Relaxed point defects in Cu3Pt2Sc3Hf2Sn5 (C2)

Each is one defect in a periodic cell, named by the atoms that it adds and removes. Nearby atoms may have rearranged, and its site needn't be the most stable one. Unless it was free, the lattice is the bulk crystal's, which may come from another functional.

One Cu vacancy (Cu11Hf8Pt8Sc12Sn20), relaxed in r2SCAN:
59
Lattice="-6.982 6.2643 -6.9954 6.982 6.2643 6.9954 7.0022 -6.2643 -7.0153" pbc="T T T"
Sn 0.733 1.561 -12.001
Pt 1.361 0.007 -9.83
Hf -0.703 1.569 -9.098
Cu 4.217 -3.114 -8.402
Cu 4.22 3.148 -8.41
Sc 2.113 -1.542 -7.722
Sn 2.124 1.633 -7.686
Sn -4.861 4.738 -7.68
Sc 2.169 4.823 -7.595
Cu 0.01 3.112 -7.004
Sn 4.921 4.72 -6.356
Sn 4.884 -1.546 -6.34
Sc 4.894 1.571 -6.306
Sc -2.096 4.712 -6.293
Cu 2.79 0.022 -5.616
Sn 7.735 1.56 -4.99
Sn 0.743 4.7 -4.987
Hf 7.708 -1.57 -4.92
Hf 0.715 1.568 -4.908
Hf 7.713 4.698 -4.921
Hf 0.827 7.751 -4.938
Pt 5.644 -3.131 -4.199
Pt 5.648 3.13 -4.189
Pt -1.34 6.276 -4.185
Sc 3.464 4.767 -3.638
Sc 3.504 -1.566 -3.511
Sn 10.488 -1.613 -3.497
Sn 3.502 1.535 -3.508
Sc 10.494 1.564 -3.508
Sn -3.487 4.658 -3.498
Sc -3.491 7.827 -3.501
Sn 3.497 7.777 -3.5
Pt 8.351 -0.005 -2.829
Pt 1.357 3.134 -2.818
Pt 1.353 9.395 -2.83
Hf 6.287 1.57 -2.105
Hf -0.709 4.697 -2.096
Sn 6.279 -1.573 -2.026
Sn -0.74 1.565 -1.998
Sn 6.238 4.702 -2.042
Sn -0.724 7.826 -2.035
Cu 4.217 0.02 -1.402
Cu 4.205 6.282 -1.403
Sc 2.117 1.58 -0.716
Sn 9.09 1.631 -0.688
Sn 2.126 4.738 -0.695
Sc 2.111 7.843 -0.713
Cu 6.984 3.116 -0.008
Cu 0.002 6.236 -0.002
Cu 0.008 12.505 -0.002
Sc 11.741 1.48 0.744
Sn 4.896 1.607 0.676
Sc 4.879 4.715 0.708
Sn 4.877 7.867 0.671
Cu 2.782 3.152 1.392
Cu 2.785 9.416 1.392
Sn 7.722 4.681 2.009
Pt 5.636 6.27 2.819
Hf 6.282 4.693 4.897
